Relaxed point defects in SrSiCu2Se4 (Ama2)

Each is one defect in a periodic cell, named by the atoms that it adds and removes. Nearby atoms may have rearranged, and its site needn't be the most stable one. Unless it was free, the lattice is the bulk crystal's, which may come from another functional.

One interstitial H atom (Cu12HSe24Si6Sr6, charge +1), loosely relaxed in r2SCAN+rVV10:
49
Lattice="-10.5957 0 0 0 -10.7028 0 0 -5.3514 9.687" pbc="T T T"
Se -7.948 -11.238 1.531
Se -2.651 -10.191 1.627
Se -2.655 -6.521 1.632
Se -7.95 -4.229 1.635
Se -9.754 -8.028 1.711
Se -6.148 -8.022 1.71
Se -4.443 -2.665 1.763
Se -0.861 -2.655 1.759
Si -7.95 -9.166 2.461
Si -2.654 -1.534 2.639
Cu -3.934 -8.408 2.674
Cu -1.372 -8.402 2.678
Cu -9.222 -2.31 2.653
Cu -6.679 -2.303 2.658
Sr -5.266 -5.348 3.172
Sr -0.045 -5.345 3.167
H -7.794 -11.054 4.509
Se -7.971 -9.617 4.783
Se -7.943 -5.889 4.773
Se -2.657 -4.853 4.845
Se -2.651 -11.86 4.875
Se -9.733 -13.406 4.98
Se -6.168 -13.39 4.986
Se -4.445 -8.044 4.988
Se -0.842 -8.019 4.991
Cu -3.93 -13.764 5.887
Cu -1.374 -13.763 5.884
Si -2.653 -6.904 5.856
Si -7.95 -3.832 5.859
Cu -6.573 -7.389 5.98
Cu -9.331 -7.329 6.013
Sr -5.226 -10.713 6.509
Sr -0.076 -10.717 6.487
Se -7.95 -11.212 8.013
Se -7.953 -14.957 8.089
Se -2.649 -10.203 8.105
Se -2.655 -6.525 8.09
Se -4.436 -13.399 8.203
Se -0.864 -13.39 8.197
Se -9.747 -8.074 8.223
Se -6.152 -8.062 8.217
Cu -9.227 -13.014 9.06
Cu -6.673 -13.015 9.058
Si -2.651 -12.268 9.086
Si -7.944 -9.185 9.08
Cu -3.929 -8.415 9.145
Cu -1.381 -8.411 9.145
Sr -5.266 -5.364 9.654
Sr -0.043 -5.365 9.651

One interstitial H atom (Cu12HSe24Si6Sr6, charge -1), loosely relaxed in r2SCAN+rVV10:
49
Lattice="-10.5957 0 0 0 -10.7028 0 0 -5.3514 9.687" pbc="T T T"
Se -7.909 -11.254 1.614
Se -2.678 -10.158 1.618
Se -2.593 -6.464 1.584
Se -7.998 -4.276 1.6
Se -9.766 -8.074 1.704
Se -0.806 -2.648 1.705
Se -6.162 -8.066 1.753
Se -4.424 -2.659 1.762
Si -7.982 -9.177 2.587
Cu -1.471 -8.354 2.629
Cu -9.114 -2.363 2.615
Si -2.597 -1.542 2.576
Cu -5.962 -11.871 2.913
Cu -4.618 -9.557 2.93
Sr -10.594 -5.363 3.146
Sr -5.295 -5.357 3.141
H -5.323 -10.697 3.822
Se -2.556 -11.89 4.83
Se -7.955 -5.878 4.802
Se -2.631 -4.822 4.814
Se -9.682 -13.378 4.942
Se -8.039 -9.544 4.85
Se -0.895 -8.046 4.943
Se -4.468 -7.941 4.898
Se -6.118 -2.764 4.903
Si -2.665 -6.882 5.805
Si -7.915 -3.83 5.813
Cu -1.323 -13.766 5.866
Cu -3.914 -13.73 5.891
Cu -6.674 -7.68 5.877
Cu -9.258 -7.642 5.853
Sr -5.289 -10.709 6.251
Sr -10.592 -10.712 6.425
Se -7.917 -11.227 7.995
Se -2.658 -10.174 8.011
Se -7.948 -14.943 8.066
Se -2.649 -6.488 8.051
Se -4.424 -13.351 8.204
Se -0.844 -13.367 8.182
Se -9.726 -8.055 8.183
Se -6.159 -8.067 8.195
Cu -9.211 -12.995 9.073
Cu -6.671 -13.034 9.099
Si -2.626 -12.209 9.065
Si -7.947 -9.209 9.074
Cu -3.921 -8.377 9.119
Cu -1.373 -8.402 9.086
Sr -5.293 -5.355 9.564
Sr -10.585 -5.356 9.66

One interstitial H atom (Cu12HSe24Si6Sr6, atomic moments summing to 0.7 μB), relaxed in r2SCAN+rVV10:
49
Lattice="-10.5957 0 0 0 -10.7028 0 0 -5.3514 9.687" pbc="T T T"
Se -7.93 -11.065 1.363
Se -2.648 -10.155 1.643
Se -7.958 -4.176 1.64
Se -9.735 -7.981 1.748
Se -2.646 -6.436 1.678
Se -6.15 -7.958 1.751
Se -4.464 -2.616 1.793
Se -0.839 -2.604 1.791
Si -7.937 -9.129 2.566
Cu -3.928 -8.353 2.672
Cu -1.367 -8.359 2.67
Cu -9.202 -2.211 2.716
Cu -6.692 -2.138 2.728
Si -2.655 -1.497 2.668
Sr -10.584 -5.331 3.226
Sr -5.314 -5.319 3.237
H -7.967 -12.406 3.624
Se -7.949 -9.584 4.814
Se -7.945 -5.856 4.839
Se -2.653 -4.847 4.847
Se -2.651 -11.868 4.908
Se -4.439 -8.031 4.992
Se -0.856 -8.025 4.987
Se -9.818 -13.467 5.069
Se -6.085 -13.447 5.069
Cu -9.217 -7.677 5.87
Cu -6.675 -7.668 5.871
Si -2.648 -6.897 5.855
Si -7.947 -3.818 5.874
Cu -3.902 -13.804 5.99
Cu -1.407 -13.811 5.994
Sr -0.011 -10.704 6.442
Sr -5.29 -10.696 6.454
Se -7.947 -11.171 8.037
Se -7.944 -14.887 8.109
Se -2.645 -10.135 8.11
Se -2.65 -6.475 8.087
Se -9.736 -8.02 8.207
Se -6.159 -8.011 8.209
Se -4.43 -13.312 8.261
Se -0.866 -13.309 8.259
Cu -9.218 -12.956 9.11
Cu -6.677 -12.949 9.111
Si -2.648 -12.174 9.135
Si -7.947 -9.139 9.091
Cu -3.937 -8.349 9.163
Cu -1.364 -8.35 9.167
Sr -5.252 -15.996 9.623
Sr -0.039 -16.004 9.629
